Relaxed crystal structures

Ba3NiCu2 (P63/mmc), relaxed in r2SCAN:
{"group": "P6_3/mmc", "cell": {"a": 5.328, "c": 14.376}, "sites": [["Ba", "2c", "1/3", "2/3", 0.25], ["Ba", "4f", "1/3", "2/3", 0.5753], ["Ni", "2a", 0, 0, 0], ["Cu", "4e", 0, 0, 0.1646]]}

Ba5NiPd3Cu (Cmc21), relaxed in r2SCAN:
{"group": "Cmc2_1", "cell": {"a": 4.481, "b": 11.822, "c": 23.135}, "sites": [["Ba", "4a", 0, 0.1331, 0.05], ["Ba", "4a", 0, 0.1395, 0.2476], ["Ba", "4a", 0, 0.1387, 0.452], ["Ba", "4a", 0, 0.1379, 0.6507], ["Ba", "4a", 0, 0.1413, 0.8476], ["Ni", "4a", 0, 0.4574, 0.2536], ["Cu", "4a", 0, 0.4509, 0.8466], ["Pd", "4a", 0, 0.4388, 0.4451], ["Pd", "4a", 0, 0.428, 0.0501], ["Pd", "4a", 0, 0.4399, 0.6544]]}

Ba5NiPd3Cu (P63mc), relaxed in r2SCAN:
{"group": "P6_3mc", "cell": {"a": 5.205, "c": 25.784}, "sites": [["Ba", "2b", "1/3", "2/3", 0.047], ["Ba", "2b", "1/3", "2/3", 0.6458], ["Ba", "2b", "1/3", "2/3", 0.2533], ["Ba", "2b", "1/3", "2/3", 0.8547], ["Ba", "2b", "1/3", "2/3", 0.4546], ["Ni", "2a", 0, 0, 0.0031], ["Pd", "2a", 0, 0, 0.1007], ["Cu", "2a", 0, 0, 0.1997], ["Pd", "2a", 0, 0, 0.2985], ["Pd", "2a", 0, 0, 0.4056]]}

Sr5NiPd3Cu (Cmc21), relaxed in r2SCAN:
{"group": "Cmc2_1", "cell": {"a": 4.32, "b": 11.361, "c": 22.084}, "sites": [["Sr", "4a", 0, 0.1363, 0.05], ["Sr", "4a", 0, 0.1417, 0.2477], ["Sr", "4a", 0, 0.1389, 0.4511], ["Sr", "4a", 0, 0.1382, 0.6507], ["Sr", "4a", 0, 0.142, 0.8474], ["Ni", "4a", 0, 0.449, 0.2529], ["Cu", "4a", 0, 0.4463, 0.846], ["Pd", "4a", 0, 0.4343, 0.445], ["Pd", "4a", 0, 0.4282, 0.0496], ["Pd", "4a", 0, 0.436, 0.6541]]}

Ba5NiCuAg3 (Cmc21), relaxed in r2SCAN:
{"group": "Cmc2_1", "cell": {"a": 4.577, "b": 12.554, "c": 23.918}, "sites": [["Ba", "4a", 0, 0.1386, 0.05], ["Ba", "4a", 0, 0.1331, 0.2537], ["Ba", "4a", 0, 0.1366, 0.4444], ["Ba", "4a", 0, 0.1351, 0.6586], ["Ba", "4a", 0, 0.1355, 0.8396], ["Ni", "4a", 0, 0.4637, 0.2551], ["Cu", "4a", 0, 0.4519, 0.8452], ["Ag", "4a", 0, 0.436, 0.444], ["Ag", "4a", 0, 0.4338, 0.0503], ["Ag", "4a", 0, 0.4373, 0.6546]]}

Ba2NiCu2N2 (Cmce), relaxed in r2SCAN:
{"group": "Cmce", "cell": {"a": 7.303, "b": 10.257, "c": 7.444}, "sites": [["Ba", "8f", 0, 0.3276, 0.0842], ["Ni", "4a", 0, 0, 0], ["Cu", "8e", 0.25, 0.0759, 0.25], ["N", "8f", 0, 0.0626, 0.2333]]}
